Relaxed surfaces of HfMo6S14Cl12 (C2/m)

Miller indices refer to the conventional cell with roughly a = 20.7 Å, b = 11.8 Å, c = 6.4 Å, beta = 91.5°. A slab's termination, or an adsorbate's site, needn't be the most stable one. Unless it was free, the lattice is the bulk crystal's, which may come from another functional.

A (331) slab (48 Cl, 4 Hf, 24 Mo and 56 S atoms), relaxed in r2SCAN+D4 with the first 66 atoms held:
132
Lattice="11.9286 0 0 -5.397 21.9891 0 0 0 30.9421" pbc="T T F"
Mo 1.392 1.258 12.969
Mo 10.638 1.275 12.962
S 6.03 2.001 13.056
S 0.061 3.183 13.124
S 6.567 21.28 13.153
Cl 5.758 6.215 13.403
Cl -2.075 21.714 13.405
Cl 3.305 21.726 13.381
Cl 0.287 10.508 13.508
Cl 5.084 10.098 13.632
S -1.425 6.336 13.674
S 1.823 6.303 13.681
Cl 4.153 13.382 13.702
Mo 0.215 8.065 13.927
S 2.97 16.209 13.884
S -2.039 16.268 13.875
Hf 6.302 12.167 13.969
Mo 0.461 16.27 14.011
S 2.715 8.067 14.063
S 9.635 8.126 14.054
Cl 8.451 10.953 14.236
Cl 7.521 14.237 14.306
S -1.147 18.032 14.257
S 2.101 17.998 14.264
Cl 0.389 13.826 14.43
Cl 2.751 2.62 14.533
Cl 6.847 18.12 14.535
Cl 9.3 2.609 14.557
S 6.037 3.055 14.785
S 0.615 21.152 14.814
S 0.043 0.345 14.882
Mo 4.681 1.088 14.969
Mo 7.364 1.07 14.976
Mo -1.14 6.968 15.966
Mo 1.543 6.951 15.973
S 6.181 7.694 16.06
S 0.212 8.876 16.129
S 0.186 4.983 16.157
Cl 3.473 5.418 16.409
Cl 8.853 5.43 16.385
Cl 5.909 11.908 16.407
Cl 0.438 16.201 16.512
Cl 5.235 15.791 16.636
S -1.274 12.029 16.678
S 1.974 11.996 16.685
Cl 4.304 19.075 16.706
Mo 0.366 13.758 16.931
S 3.121 21.902 16.888
S -1.888 21.961 16.879
Hf 6.453 17.86 16.973
Mo 0.612 21.962 17.015
S -2.143 13.819 17.058
S 2.866 13.759 17.067
Cl -3.326 16.646 17.24
S 4.4 1.735 17.261
S 7.649 1.702 17.268
Cl -4.257 19.93 17.31
Cl 0.54 19.519 17.434
Cl 0.466 1.823 17.539
Cl 2.902 8.313 17.537
Cl 9.451 8.301 17.561
S 6.163 4.855 17.818
S 6.188 8.748 17.789
S 0.194 6.038 17.886
Mo 4.832 6.781 17.973
Mo 7.514 6.763 17.98
Cl 6.432 20.423 6.595
S -3.874 16.799 7.697
S 4.81 16.808 7.718
Mo 6.438 18.541 7.913
S -2.991 18.585 8.058
S 3.94 18.598 8.094
Cl 6.177 5.386 9.178
Cl 0.012 4.281 9.664
Mo -4.144 17.488 9.995
Mo 5.117 17.49 10.014
S 0.498 18.222 10.042
S 6.453 19.441 10.04
S 6.449 15.508 10.262
Cl 4.114 8.422 10.438
Cl -2.228 15.96 10.431
Cl 3.211 15.944 10.456
S 10.471 0.535 10.68
S 1.646 0.649 10.662
Mo 0.017 2.374 10.935
Hf 5.526 6.67 11.031
S 2.564 2.424 11.072
Cl 7.531 7.929 11.102
S 9.446 2.543 11.151
Cl 3.532 5.159 11.268
Cl -2.808 18.886 11.525
Cl 6.679 12.435 11.576
Cl 3.803 18.855 11.582
S 0.499 19.32 11.746
Cl 8.698 4.526 11.82
S 0.473 15.43 11.825
S 6.469 16.643 11.948
Mo 1.831 17.333 11.984
Mo -0.863 17.354 11.972
Mo -1.005 12.695 18.958
Mo 1.69 12.673 18.97
S 6.287 13.385 18.994
Cl 9.454 3.513 19.122
S 0.354 14.597 19.117
S 0.327 10.708 19.196
Cl 3.635 11.142 19.417
Cl 8.952 11.172 19.36
Cl 6.077 17.592 19.366
Cl 2.692 2.88 19.674
Cl 10.621 0.11 19.84
S 8.706 5.495 19.791
Hf 0.697 1.369 19.912
S 3.66 5.615 19.87
Mo 6.207 5.664 20.007
S 4.577 7.389 20.28
S 7.681 7.504 20.262
Cl -2.384 14.083 20.486
Cl 3.055 14.068 20.511
Cl -3.288 21.605 20.504
S 6.307 14.52 20.68
S 6.302 10.586 20.902
S 0.329 11.806 20.9
Mo 4.971 12.54 20.947
Mo 7.638 12.538 20.928
Cl 6.211 3.757 21.278
Cl 0.047 2.653 21.764
S 8.816 11.43 22.848
S 3.817 11.443 22.884
Mo 6.318 11.486 23.029
S 4.701 13.229 23.245
S 7.945 13.219 23.224
Cl 6.323 9.605 24.347

A (51-1) slab (48 Cl, 4 Hf, 24 Mo and 56 S atoms), relaxed in r2SCAN+D4 with the first 62 atoms held:
132
Lattice="13.454 0 0 0.8423 17.3264 0 0 0 30.839" pbc="T T F"
Mo 12.726 7.691 12.39
Cl 4.176 8.221 12.501
Cl 8.279 12.982 12.488
S 4.835 13.99 12.543
Cl 6.272 1.59 12.603
Cl 13.632 9.974 12.673
Cl 12.929 1.716 12.987
S 1.528 6.74 12.973
S 13.373 5.531 13.198
Mo 1.478 16.835 13.194
Mo 8.492 2.32 13.498
Cl 7.289 6.861 13.516
S 2.596 0.822 13.625
S 10.504 3.52 13.619
Hf 6.162 9.063 13.729
S 1.821 14.606 13.839
S 9.729 17.304 13.833
Cl 5.036 11.265 13.943
Mo 3.833 15.806 13.961
Mo 10.846 1.291 14.265
S 12.406 12.595 14.261
S 10.797 11.386 14.485
Cl 12.85 16.41 14.472
Cl 12.147 8.152 14.786
S 7.489 4.136 14.916
Cl 6.053 16.536 14.856
Cl 4.046 5.144 14.97
Cl 8.149 9.905 14.957
Mo 13.053 10.435 15.069
S 1.81 11.346 15.192
S 1.754 0.17 15.334
S 7.489 13.425 15.505
S 7.434 2.248 15.647
Mo 9.645 3.159 15.77
Cl 1.094 3.689 15.882
Cl 5.198 8.451 15.869
S 1.754 9.459 15.923
Cl 4.033 14.385 15.983
Cl 10.551 5.442 16.053
S 11.901 2.209 16.354
Cl 10.69 14.511 16.367
S 10.292 1 16.578
Mo 11.851 12.303 16.574
Cl 4.208 2.329 16.896
Mo 6.253 15.115 16.878
S 13.811 13.617 17.006
S 8.265 16.315 17
Hf 3.081 4.532 17.11
S 12.194 10.074 17.22
S 6.648 12.773 17.214
Cl 1.955 6.734 17.323
Mo 0.752 11.275 17.341
S 9.325 8.063 17.641
Mo 8.608 14.086 17.645
S 7.716 6.854 17.866
Cl 9.769 11.879 17.852
Cl 9.066 3.621 18.166
Cl 2.972 12.005 18.236
Cl 5.068 5.374 18.338
S 5.251 16.931 18.296
Cl 0.965 0.612 18.351
Mo 9.971 5.904 18.449
S 4.179 4.06 7.48
Cl 5.195 17.261 7.45
S 2.578 2.874 7.835
Mo 4.869 1.957 8.389
S 7.05 2.889 8.412
Cl 10.235 7.501 8.379
S 12.738 5.148 8.773
Cl 10.667 15.195 8.928
Cl 7.77 13.146 9.005
S 7.036 1.015 9.316
Cl 2.528 6.151 9.571
Mo 3.673 3.927 9.831
S 5.632 5.26 10.182
Mo 11.498 6.837 10.173
S 13.486 8.029 10.176
Cl 10.788 11.839 10.32
S 4.033 1.697 10.52
S 11.903 4.506 10.505
Hf 9.449 13.84 10.518
Mo 6.047 2.932 10.596
Cl 2.135 12.931 10.706
S 1.981 17.03 10.847
Mo 0.442 5.809 10.889
Cl 8.021 16.024 10.975
Cl 1.602 3.573 11.135
S 13.784 15.863 11.198
Cl 8.265 3.733 11.436
S 10.591 8.707 11.562
Cl 7.179 9.655 11.636
Mo 2.652 14.919 11.709
S 4.844 15.863 11.775
S 4.813 4.668 11.925
S 9.728 0.646 12.139
Cl 11.175 14.698 12.217
S 10.469 6.831 12.317
S 12.228 6.764 18.522
Cl 12.365 16.223 18.622
S 12.97 12.949 18.7
S 4.43 8.927 18.914
S 5.242 15.057 19.064
Mo 7.434 16.002 19.13
Cl 2.065 3.939 19.203
S 12.106 4.888 19.277
Cl 0.979 9.862 19.403
S 9.756 15.058 19.641
Cl 7.641 10.021 19.704
Mo 8.802 7.785 19.95
Cl 2.064 14.897 19.864
S 8.105 13.891 19.992
Cl 7.109 0.663 20.133
Mo 3.197 10.662 20.243
S 10.795 9.089 20.334
S 5.21 11.898 20.319
Hf 14.091 17.081 20.321
Cl 11.91 1.756 20.519
S 9.211 5.566 20.663
Mo 11.199 6.758 20.666
S 3.612 8.335 20.657
Mo 5.57 9.668 21.008
Cl 6.715 7.443 21.268
S 2.207 12.58 21.523
Cl 1.474 0.449 21.834
Cl 12.873 15.726 21.911
S 9.959 8.446 22.066
S 2.193 10.706 22.427
Cl 12.462 6.094 22.46
Mo 4.375 11.637 22.45
S 6.666 10.72 23.004
S 5.065 9.534 23.359
Cl 4.891 13.66 23.389

A (310) slab (24 Cl, 2 Hf, 12 Mo and 28 S atoms), relaxed in r2SCAN+D4 with the first 20 atoms held:
66
Lattice="6.4385 0 0 -0.2795 20.5262 0 0 0 26.4027" pbc="T T F"
Cl 1.736 9.647 11.384
Mo 2.649 4.257 11.557
Mo 3.281 16.383 11.566
S 4.915 18.113 11.832
S 1.014 2.529 11.857
Cl 5.26 11.107 12.399
S 2.772 2.035 12.702
S 3.176 18.602 12.747
Cl 4.616 4.99 12.878
Cl 1.389 15.58 12.94
Cl 1.543 5.337 13.525
Cl 4.491 15.274 13.462
S 3.387 8.293 13.701
S 2.703 12.252 13.656
Cl 0.619 19.747 14.003
S 5.145 7.799 14.546
S 0.964 12.741 14.571
Mo 3.51 6.07 14.846
Mo 2.599 14.471 14.837
Cl 4.423 0.681 15.018
Cl 3.691 5.378 7.163
Cl 2.153 15.3 7.179
S 2.745 2.089 7.698
S 3.097 18.58 7.732
Cl 0.67 9.503 8.147
S 0.989 2.592 8.576
S 4.87 18.074 8.572
Mo 2.605 4.331 8.882
Mo 3.262 16.333 8.892
Cl 4.142 11.07 9.11
Cl 0.636 12.672 9.98
S 4.393 3.558 10.126
Hf 6.155 10.338 10.148
Cl 4.62 0.434 10.2
Mo 2.652 1.957 10.201
S 0.971 5.398 10.249
S 3.182 14.234 10.246
S 4.935 15.269 10.214
S 1.496 17.087 10.188
Mo 3.233 18.694 10.23
Cl 1.27 20.221 10.221
S 2.734 6.421 10.272
Cl 5.251 8.024 10.736
Cl 0.908 2.304 15.666
S 3.425 3.907 16.131
S 5.188 4.93 16.154
Mo 3.507 8.371 16.202
Cl 1.54 9.894 16.203
Cl 4.61 10.633 16.182
Mo 2.647 12.16 16.173
S 4.383 13.768 16.215
S 0.945 15.585 16.189
S 2.698 16.62 16.157
S 1.766 6.769 16.276
Hf -0.276 20.516 16.255
Cl 5.244 18.182 16.423
Cl 1.737 19.784 17.293
Mo 3.554 5.997 17.521
Mo 2.618 14.521 17.511
S 5.17 7.736 17.826
S 1.009 12.78 17.831
Cl 5.489 0.825 18.256
S 3.414 8.239 18.705
S 2.783 12.274 18.671
Cl 2.468 4.95 19.24
Cl 3.727 15.554 19.224

A (31-1) slab (36 Cl, 3 Hf, 18 Mo and 42 S atoms), relaxed in r2SCAN+D4 with the first 51 atoms held:
99
Lattice="13.4219 0 0 2.2443 13.2655 0 0 0 31.3211" pbc="T T F"
Mo 2.412 0.237 12.228
Mo 14.388 8.449 12.652
S 13.549 10.632 12.841
Cl 9.113 13.049 12.896
Cl 2.411 12.705 12.992
Mo 4.772 1.056 13.206
Cl 6.732 9.397 13.178
S 4.242 3.389 13.319
Cl 1.517 6.104 13.331
S 3.129 9.337 13.547
S 9.972 0.502 13.762
Cl 9.854 7.996 13.794
S 5.881 12.226 14.013
Hf 7.513 7.25 14.15
S 9.144 2.273 14.288
S 2.809 0.732 14.539
Cl 5.172 6.503 14.506
S 11.897 5.162 14.753
Cl 13.509 8.395 14.97
S 10.784 11.111 14.981
Mo 8.009 0.178 15.095
Cl 8.294 5.103 15.122
Cl 12.615 1.795 15.309
Cl 5.912 1.451 15.405
S 1.477 3.868 15.46
Mo 14.06 6.05 15.649
Mo 10.369 0.997 16.073
S 9.178 11.439 16.17
S 13.647 12.1 16.155
Cl 7.629 8.208 16.375
Cl 4.442 9.916 16.351
S 11.846 6.025 16.571
S 2.894 6.685 16.556
Mo 12.88 3.862 16.653
Mo 11.434 12.074 17.077
S 8.35 0.991 17.266
Cl 3.915 3.408 17.322
Cl 10.634 3.064 17.417
Mo 1.818 4.681 17.631
Cl 3.778 13.022 17.604
S 1.287 7.013 17.745
Cl 11.984 9.729 17.756
S 13.596 12.962 17.973
S 7.018 4.126 18.187
Cl 6.9 11.621 18.22
S 0.683 2.585 18.438
Hf 4.558 10.875 18.576
S 6.19 5.898 18.714
Cl 2.217 10.128 18.932
S 13.277 4.357 18.964
S 8.943 8.787 19.179
Cl 10.25 2.569 7.955
Cl 3.993 3.62 9.319
Cl 13.141 3.948 9.32
S 1.72 10.058 9.349
Cl 10.215 5.697 9.774
S 14.386 11.915 9.862
Hf 10.86 3.439 10.042
Cl 11.15 10.744 10.229
S 1.492 1.485 10.306
S 13.681 7.496 10.554
Mo 13.192 9.831 10.69
Cl 11.547 1.094 10.893
Cl 4.402 11.42 10.879
S 4.435 0.309 10.993
Cl 8.721 2.833 11.102
Mo 3.592 2.447 11.237
Mo 2.16 10.633 11.642
S 3.182 8.468 11.737
S 12.119 7.827 11.801
Cl 7.423 6.234 12.004
S 1.361 2.406 12.084
S 5.869 3.057 12.164
Cl 11.869 3.934 12.419
S 5.583 1.413 19.264
Cl 10.555 11.995 19.439
Mo 5.063 3.767 19.496
Cl 9.658 5.418 19.649
Cl 5.373 8.768 19.593
S 12.01 7.468 19.834
Cl 2.981 5.053 19.86
Mo 11.136 9.651 20.047
S 8.489 2.405 20.447
S 4.018 1.734 20.495
Mo 7.428 4.572 20.475
Cl 4.559 11.934 20.782
S 13.43 10.264 20.904
Mo 9.968 7.441 21.023
S 8.944 9.605 21.02
Mo 6.288 2.291 21.367
S 5.437 4.416 21.743
Cl 7.727 6.632 21.838
Mo 12.381 8.239 21.975
S 11.832 10.545 22.164
S 8.434 3.201 22.313
Cl 14.453 7.385 22.468
S 11.259 6.096 22.706
Cl 5.905 1.055 23.278
S 10.465 7.845 23.347

A (210) slab (36 Cl, 3 Hf, 18 Mo and 42 S atoms), relaxed in r2SCAN+D4 with the first 50 atoms held:
99
Lattice="6.4385 0 0 -0.5591 31.4249 0 0 0 30.568" pbc="T T F"
Cl 4.143 29.924 12.668
S 3.666 6.224 12.819
S 5.195 16.22 12.847
S 0.964 24.145 12.768
S 2.703 25.168 12.944
Mo 3.789 3.824 13.522
S 2.983 10.119 13.526
Cl 1.668 13.522 13.455
S 5.425 5.578 13.555
Cl 5.26 26.721 13.632
Hf -0.28 29.035 13.682
Cl 0.619 31.349 13.732
S 3.456 16.527 13.839
S 1.014 21.068 13.809
Mo 2.649 22.822 13.843
Cl 4.77 13.123 13.909
S 3.735 1.478 14.421
S 1.244 10.426 14.517
S 2.772 20.422 14.545
S 5.474 2.501 14.596
Cl 1.736 28.146 14.696
S 2.045 4.295 15.019
Mo 2.879 12.074 15.106
Mo 3.789 5.84 15.29
Cl 0.899 17.412 15.289
Cl 4.616 23.29 15.279
Cl 1.823 7.325 15.567
Cl 4.895 8.049 15.692
Mo 2.929 9.534 15.969
Cl 1.543 23.509 15.98
Cl 5.26 29.387 15.97
Mo 3.84 3.3 16.152
S 4.673 11.08 16.24
Cl 4.423 18.653 16.563
S 5.474 4.948 16.742
S 1.244 12.873 16.663
S 3.387 26.377 16.713
S 2.983 13.896 16.838
Cl 1.948 2.251 17.349
Mo 3.51 23.977 17.416
S 5.145 25.731 17.45
S 2.703 30.272 17.42
Cl 5.54 15.45 17.526
Hf 0 17.764 17.577
Cl 0.899 20.078 17.627
S 3.735 5.255 17.733
S 1.294 9.796 17.704
Mo 2.929 11.55 17.737
Cl 5.05 1.852 17.804
S 3.456 21.631 18.315
Cl 2.472 14.243 7.774
Cl 1.642 8.475 8.655
Cl 5.018 10.305 8.92
S 3.369 17.412 8.9
Mo 3.573 14.982 9.637
S 5.151 16.779 9.629
S 2.743 21.383 9.642
Cl 3.664 24.713 9.71
Cl 5.062 7.075 10.022
Hf 0.038 8.978 10.259
S 3.539 12.674 10.616
S 0.985 21.71 10.593
S 5.281 13.752 10.739
Cl 1.226 11.206 10.839
S 1.8 15.478 11.038
Mo 2.593 23.368 11.212
Mo 3.516 17.066 11.376
Cl 2.676 3.184 11.65
Cl 0.712 28.602 11.553
Cl 1.55 18.58 11.664
Cl 4.617 19.318 11.785
Cl 1.307 7.627 12.038
Mo 2.651 20.798 12.077
Mo 3.588 14.539 12.269
S 4.385 22.396 12.299
Cl 5.326 9.715 12.462
S 3.067 9.137 18.442
S 0.945 30.582 18.383
Cl 2.033 16.91 18.522
S 5.212 22.636 18.486
Mo 3.14 0.806 18.982
S 1.775 24.389 18.965
Mo 3.507 25.988 19.177
Cl 1.525 27.479 19.439
Cl 4.15 12.194 19.575
Cl 4.599 28.223 19.572
Cl 5.48 18.204 19.742
Mo 2.625 29.697 19.851
Mo 3.578 23.419 20.04
S 4.36 31.269 20.224
S 1.476 1.621 20.54
S 3.237 2.617 20.705
S 5.178 25.086 20.661
Cl 2.526 22.062 21.548
Mo 3.135 0.298 21.63
S 3.42 25.413 21.618
S 0.962 29.961 21.587
S 2.745 29.325 22.323
Cl 4.118 0.992 23.609

A (210) slab (36 Cl, 3 Hf, 18 Mo and 42 S atoms), relaxed in r2SCAN+D4 with the first 50 atoms held:
99
Lattice="6.4385 0 0 -0.5591 31.4249 0 0 0 30.568" pbc="T T F"
Cl 4.143 29.924 12.668
S 3.666 6.224 12.819
S 5.195 16.22 12.847
S 0.964 24.145 12.768
S 2.703 25.168 12.944
Mo 3.789 3.824 13.522
S 2.983 10.119 13.526
Cl 1.668 13.522 13.455
S 5.425 5.578 13.555
Cl 5.26 26.721 13.632
Hf -0.28 29.035 13.682
Cl 0.619 31.349 13.732
S 3.456 16.527 13.839
S 1.014 21.068 13.809
Mo 2.649 22.822 13.843
Cl 4.77 13.123 13.909
S 3.735 1.478 14.421
S 1.244 10.426 14.517
S 2.772 20.422 14.545
S 5.474 2.501 14.596
Cl 1.736 28.146 14.696
S 2.045 4.295 15.019
Mo 2.879 12.074 15.106
Mo 3.789 5.84 15.29
Cl 0.899 17.412 15.289
Cl 4.616 23.29 15.279
Cl 1.823 7.325 15.567
Cl 4.895 8.049 15.692
Mo 2.929 9.534 15.969
Cl 1.543 23.509 15.98
Cl 5.26 29.387 15.97
Mo 3.84 3.3 16.152
S 4.673 11.08 16.24
Cl 4.423 18.653 16.563
S 5.474 4.948 16.742
S 1.244 12.873 16.663
S 3.387 26.377 16.713
S 2.983 13.896 16.838
Cl 1.948 2.251 17.349
Mo 3.51 23.977 17.416
S 5.145 25.731 17.45
S 2.703 30.272 17.42
Cl 5.54 15.45 17.526
Hf 0 17.764 17.577
Cl 0.899 20.078 17.627
S 3.735 5.255 17.733
S 1.294 9.796 17.704
Mo 2.929 11.55 17.737
Cl 5.05 1.852 17.804
S 3.456 21.631 18.315
Cl 2.474 14.244 7.773
Cl 1.651 8.477 8.655
Cl 5.025 10.307 8.907
S 3.369 17.414 8.9
Mo 3.575 14.983 9.636
S 5.151 16.781 9.629
S 2.743 21.384 9.642
Cl 3.664 24.714 9.71
Cl 5.064 7.081 10.012
Hf 0.041 8.982 10.256
S 3.543 12.675 10.614
S 0.985 21.71 10.592
S 5.284 13.755 10.74
Cl 1.228 11.212 10.83
S 1.8 15.478 11.037
Mo 2.593 23.369 11.212
Mo 3.516 17.067 11.376
Cl 0.707 28.605 11.547
Cl 2.669 3.184 11.653
Cl 1.55 18.579 11.664
Cl 4.617 19.317 11.786
Cl 1.305 7.635 12.033
Mo 2.651 20.799 12.077
Mo 3.589 14.539 12.269
S 4.385 22.396 12.3
Cl 5.325 9.726 12.45
S 3.067 9.137 18.442
S 0.947 30.582 18.387
Cl 2.034 16.906 18.522
S 5.212 22.636 18.486
Mo 3.142 0.805 18.985
S 1.775 24.388 18.965
Mo 3.507 25.988 19.178
Cl 1.526 27.475 19.442
Cl 4.15 12.194 19.574
Cl 4.601 28.22 19.574
Cl 5.481 18.199 19.743
Mo 2.627 29.696 19.853
Mo 3.578 23.42 20.041
S 4.359 31.27 20.232
S 1.475 1.622 20.541
S 3.237 2.615 20.707
S 5.178 25.086 20.661
Cl 2.527 22.063 21.55
Mo 3.128 0.297 21.635
S 3.42 25.412 21.618
S 0.961 29.958 21.589
S 2.745 29.323 22.324
Cl 4.013 1.005 23.657

A (130) slab (36 Cl, 3 Hf, 18 Mo and 42 S atoms), relaxed in r2SCAN+D4 with the first 48 atoms held:
99
Lattice="6.4385 0 0 -0.8386 31.6357 0 0 0 30.2161" pbc="T T F"
S 3.456 4.799 12.482
S 0.734 18.409 12.452
S 2.493 17.447 12.635
S 4.636 26.461 12.579
Cl 4.143 14.811 13.136
Cl 0.984 29.057 13.116
S 2.983 0.88 13.227
S 5.195 5.498 13.25
Mo 3.51 7.202 13.218
Hf -0.28 13.486 13.388
S 0.685 21.475 13.526
S 2.897 26.092 13.549
Cl 1.736 12.161 13.64
Mo 2.37 19.771 13.558
Cl 4.057 29.551 13.66
S 3.387 9.525 14.141
S 1.244 0.512 14.197
S 5.145 8.563 14.324
S 2.424 22.173 14.294
S 1.766 6.651 14.687
Mo 2.09 30.55 14.793
Cl 0.619 15.279 14.852
Mo 3.56 5.169 14.969
Cl 4.336 19.256 14.979
Cl 0.34 25.897 15.237
Cl 1.668 3.605 15.266
Cl 4.77 3.012 15.379
Cl 5.26 12.355 15.407
Mo 2.879 1.448 15.676
Cl 1.264 18.997 15.665
Cl 4.981 22.974 15.793
Mo 3.51 7.702 15.852
S 3.834 31.602 15.957
S 0.455 29.689 16.321
S 5.195 6.105 16.447
S 3.176 16.08 16.351
S 2.213 28.727 16.504
Cl 1.543 8.702 16.985
Cl 3.864 26.092 17.005
S 2.703 12.16 17.095
S 4.915 16.778 17.118
Mo 3.23 18.482 17.086
Hf -0.559 24.767 17.256
S 1.244 1.119 17.395
S 3.456 5.737 17.418
Mo 2.09 31.051 17.427
Cl 4.616 9.195 17.528
Cl 1.457 23.442 17.508
Cl 1.915 28.343 7.474
Cl 1.581 2.741 8.399
Cl 5.157 0.6 8.524
S 2.897 25.206 8.611
Cl 3.524 17.976 9.431
S 2.44 21.255 9.372
S 4.651 25.896 9.356
Mo 3.02 27.642 9.35
Cl 4.876 3.769 9.779
Hf 0.021 1.997 9.952
S 0.689 20.856 10.309
S 2.904 29.943 10.324
S 4.666 28.934 10.488
Cl 0.589 31.56 10.487
S 1.242 27.089 10.726
Mo 2.352 19.253 10.921
Mo 3.01 25.56 11.09
Cl 2.361 7.824 11.359
Cl 1.111 23.983 11.399
Cl 0.681 14.676 11.516
Cl 4.21 23.369 11.525
Cl 1.108 3.402 11.83
Mo 2.317 21.81 11.812
S 4.104 20.274 12.036
Mo 2.975 28.087 11.987
Cl 5.325 1.037 12.088
Cl 5.197 11.692 12.094
S 0.942 11.788 18.032
S 3.108 20.838 17.978
S 2.988 1.831 18.156
S 4.873 19.881 18.163
Mo 2.635 10.197 18.648
S 1.497 18.005 18.617
Cl 0.382 26.515 18.628
Mo 3.282 16.468 18.833
Cl 1.374 14.894 19.094
Cl 4.915 23.517 19.126
Cl 4.476 14.275 19.227
Cl 3.348 30.43 19.25
Mo 2.568 12.73 19.522
Mo 3.26 19.038 19.706
S 4.357 11.223 19.91
S 0.973 9.335 20.178
S 4.917 17.427 20.324
S 2.757 8.389 20.373
Cl 2.099 20.332 21.191
Mo 2.576 10.704 21.299
S 0.907 12.41 21.252
S 3.169 17.036 21.275
S 2.663 13.105 21.998
Cl 3.609 10.047 23.265

A (130) slab (36 Cl, 3 Hf, 18 Mo and 42 S atoms), relaxed in r2SCAN+D4 with the first 48 atoms held:
99
Lattice="6.4385 0 0 -0.8386 31.6357 0 0 0 30.2161" pbc="T T F"
S 3.456 4.799 12.482
S 0.734 18.409 12.452
S 2.493 17.447 12.635
S 4.636 26.461 12.579
Cl 4.143 14.811 13.136
Cl 0.984 29.057 13.116
S 2.983 0.88 13.227
S 5.195 5.498 13.25
Mo 3.51 7.202 13.218
Hf -0.28 13.486 13.388
S 0.685 21.475 13.526
S 2.897 26.092 13.549
Cl 1.736 12.161 13.64
Mo 2.37 19.771 13.558
Cl 4.057 29.551 13.66
S 3.387 9.525 14.141
S 1.244 0.512 14.197
S 5.145 8.563 14.324
S 2.424 22.173 14.294
S 1.766 6.651 14.687
Mo 2.09 30.55 14.793
Cl 0.619 15.279 14.852
Mo 3.56 5.169 14.969
Cl 4.336 19.256 14.979
Cl 0.34 25.897 15.237
Cl 1.668 3.605 15.266
Cl 4.77 3.012 15.379
Cl 5.26 12.355 15.407
Mo 2.879 1.448 15.676
Cl 1.264 18.997 15.665
Cl 4.981 22.974 15.793
Mo 3.51 7.702 15.852
S 3.834 31.602 15.957
S 0.455 29.689 16.321
S 5.195 6.105 16.447
S 3.176 16.08 16.351
S 2.213 28.727 16.504
Cl 1.543 8.702 16.985
Cl 3.864 26.092 17.005
S 2.703 12.16 17.095
S 4.915 16.778 17.118
Mo 3.23 18.482 17.086
Hf -0.559 24.767 17.256
S 1.244 1.119 17.395
S 3.456 5.737 17.418
Mo 2.09 31.051 17.427
Cl 4.616 9.195 17.528
Cl 1.457 23.442 17.508
Cl 1.929 28.343 7.469
Cl 1.581 2.756 8.399
Cl 5.172 0.597 8.511
S 2.898 25.203 8.612
Mo 3.025 27.64 9.35
Cl 3.524 17.976 9.431
S 2.439 21.256 9.372
S 4.653 25.891 9.356
Cl 4.867 3.756 9.774
Hf 0.025 1.994 9.951
S 0.688 20.856 10.309
S 2.911 29.942 10.321
S 4.671 28.929 10.49
Cl 0.604 31.563 10.474
S 1.245 27.089 10.723
Mo 2.351 19.253 10.921
Mo 3.011 25.559 11.09
Cl 2.359 7.827 11.361
Cl 1.111 23.983 11.4
Cl 0.68 14.68 11.515
Cl 4.211 23.369 11.528
Cl 1.099 3.398 11.83
Mo 2.317 21.81 11.812
S 4.104 20.274 12.035
Mo 2.976 28.087 11.986
Cl 5.326 1.014 12.07
Cl 5.197 11.696 12.087
S 0.944 11.789 18.036
S 3.109 20.837 17.978
S 2.988 1.831 18.156
S 4.875 19.879 18.163
S 1.498 18.005 18.618
Cl 0.382 26.519 18.625
Mo 2.636 10.198 18.651
Mo 3.283 16.468 18.833
Cl 1.376 14.898 19.098
Cl 4.917 23.522 19.128
Cl 4.478 14.278 19.228
Cl 3.348 30.429 19.249
Mo 2.571 12.731 19.524
Mo 3.262 19.037 19.706
S 4.358 11.221 19.918
S 0.971 9.334 20.18
S 4.919 17.427 20.324
S 2.756 8.39 20.374
Cl 2.103 20.335 21.191
Mo 2.571 10.704 21.303
S 0.907 12.413 21.254
S 3.171 17.037 21.275
S 2.664 13.106 21.999
Cl 3.514 10.032 23.31
